Relaxed structures: Zn0.1875Cd0.3125Mg0.5Se/MgS0.375Se0.0625Te0.5625 on Hg0.5Cd0.5Se(001)

Each layer is strained to the substrate's lattice, and an alloy is one quasirandom cell.

Bulk Zn0.1875Cd0.3125Mg0.5Se, strained in its (001) plane (5 Cd, 8 Mg, 16 Se and 3 Zn atoms), relaxed in r2SCAN+rVV10:
32
Lattice="8.6819 0 0 0 8.6819 0 0 0 11.2519" pbc="T T T"
Mg 4.382 4.344 0.705
Cd 8.655 4.35 0.705
Cd 4.367 8.681 0.689
Zn 8.647 8.676 0.685
Se 2.053 0.046 2.031
Se 6.624 0.011 2.114
Se 2.219 4.287 2.12
Se 6.471 4.337 2.209
Cd 2.144 6.541 3.536
Mg 6.535 6.546 3.521
Mg 2.136 2.138 3.569
Mg 6.535 2.142 3.557
Se 4.351 2.157 4.935
Se 4.398 6.524 4.947
Se 8.661 2.099 5.016
Se 8.625 6.571 5.016
Mg 4.383 4.346 6.335
Mg 8.644 4.343 6.336
Mg 4.38 8.678 6.334
Zn 8.646 8.662 6.346
Se 2.164 4.347 7.639
Se 2.109 8.679 7.58
Se 6.575 8.614 7.734
Se 6.528 4.409 7.8
Cd 2.14 2.15 9.118
Mg 6.539 2.149 9.093
Cd 2.145 6.538 9.13
Zn 6.535 6.535 9.116
Se 4.398 2.222 10.504
Se 4.457 6.471 10.478
Se 8.568 6.619 10.549
Se 8.623 2.063 10.585

Bulk MgS0.375Se0.0625Te0.5625, strained in its (001) plane (16 Mg, 6 S, 1 Se and 9 Te atoms), relaxed in r2SCAN+rVV10:
32
Lattice="8.6819 0 0 0 8.6819 0 0 0 12.0719" pbc="T T T"
Mg 4.337 4.118 0.506
Mg 0.01 4.162 0.469
Mg 0.18 0.221 0.686
Mg 4.149 0.175 0.703
S 2.151 0.075 2.172
Te 6.524 0.088 2.177
Te 2.159 4.267 2.198
Te 6.533 4.291 2.179
Mg 2.151 6.711 3.574
Mg 2.079 1.967 3.748
Mg 6.527 6.536 3.801
Mg 6.655 2.192 3.963
Se 0.092 2.084 5.401
Te 4.296 2.124 5.375
Te 0.075 6.547 5.424
Te 4.269 6.595 5.399
Mg 0.182 4.176 6.889
Mg 4.126 4.335 6.973
Mg 0.005 0.117 7.07
Mg 4.341 0.058 7.175
S 2.149 0.086 8.373
S 6.536 0.102 8.374
S 2.133 4.249 8.405
Te 6.522 4.238 8.388
Mg 2.143 6.522 9.465
Mg 6.536 6.703 9.655
Mg 2.16 2.142 9.794
Mg 6.494 1.968 10.002
S 0.054 2.108 11.175
S 4.268 2.077 11.189
Te 0.068 6.594 11.237
Te 4.281 6.554 11.211

A superlattice of the two layers (8 Cd, 36 Mg, 7 S, 26 Se, 15 Te and 4 Zn atoms), relaxed in r2SCAN:
96
Lattice="8.6819 0 0 0 8.6819 0 0 0 35.0225" pbc="T T T"
Zn 0.009 0.066 0.734
Cd 0.042 4.273 0.67
Cd 4.355 8.68 0.796
Mg 4.32 4.349 0.88
Se 6.658 0.021 2.153
Se 2.046 0.079 2.153
Se 6.527 4.331 2.204
Se 2.173 4.262 2.261
Mg 6.572 6.538 3.535
Mg 6.552 2.153 3.586
Cd 2.125 6.55 3.607
Mg 2.139 2.131 3.692
Se 4.426 6.52 4.95
Se 4.385 2.158 4.98
Se 8.645 2.11 5.08
Se 8.611 6.571 5.078
Mg 4.402 4.358 6.349
Mg 4.39 8.662 6.346
Mg 8.652 4.351 6.382
Zn 8.639 8.669 6.384
Se 2.184 4.344 7.647
Se 2.121 8.679 7.592
Se 6.531 4.402 7.818
Se 6.567 8.616 7.757
Cd 2.147 2.15 9.131
Mg 6.545 2.148 9.103
Cd 2.147 6.533 9.135
Zn 6.54 6.532 9.112
Se 4.415 2.225 10.507
Se 4.466 6.469 10.464
Se 8.563 6.61 10.544
Se 8.62 2.065 10.594
Mg 4.404 4.356 11.926
Cd 4.393 8.675 11.921
Zn 8.637 8.663 11.928
Cd 8.613 4.354 11.967
Se 2.064 0.027 13.224
Se 2.233 4.309 13.29
Se 6.626 8.676 13.374
Se 6.439 4.349 13.498
Mg 2.155 2.151 14.672
Cd 2.175 6.53 14.728
Mg 6.521 2.125 14.799
Mg 6.514 6.561 14.817
Se 0.047 2.139 16.141
Se 4.29 2.104 16.121
Se 8.666 6.549 16.215
Se 4.36 6.575 16.238
Mg 0.016 4.33 17.488
Mg 4.321 4.307 17.474
Mg 0.153 0.016 17.62
Mg 4.18 0.035 17.672
S 2.143 0.017 19.084
Te 6.531 0.025 19.144
Te 6.513 4.32 19.143
Te 2.165 4.333 19.171
Mg 2.05 1.959 20.606
Mg 2.163 6.73 20.566
Mg 6.639 2.173 20.849
Mg 6.507 6.514 20.792
Te 4.269 2.109 22.227
Se 0.083 2.101 22.268
Te 0.071 6.572 22.369
Te 4.261 6.58 22.371
Mg 0.205 4.182 23.756
Mg 4.14 4.279 23.865
Mg 0.004 0.161 23.955
Mg 4.332 0.083 24.055
S 2.144 0.11 25.23
S 6.529 0.117 25.229
Te 6.539 4.227 25.245
S 2.14 4.241 25.264
Mg 2.145 6.529 26.267
Mg 6.52 6.704 26.475
Mg 2.165 2.15 26.634
Mg 6.508 1.965 26.85
S 0.066 2.087 27.984
S 4.266 2.097 27.992
Te 0.067 6.587 28.028
Te 4.263 6.577 28.019
Mg 0.012 4.147 29.302
Mg 4.314 4.139 29.356
Mg 0.204 0.199 29.548
Mg 4.12 0.205 29.561
Te 6.512 0.083 30.967
Te 2.133 4.254 31.038
Te 6.533 4.254 30.988
S 2.152 0.099 31.051
Mg 2.157 6.696 32.376
Mg 6.51 6.522 32.542
Mg 2.047 1.99 32.633
Mg 6.649 2.148 32.763
Te 4.282 6.466 34.132
Se 0.04 2.031 34.245
Te 4.312 2.226 34.176
Te 0.042 6.637 34.172
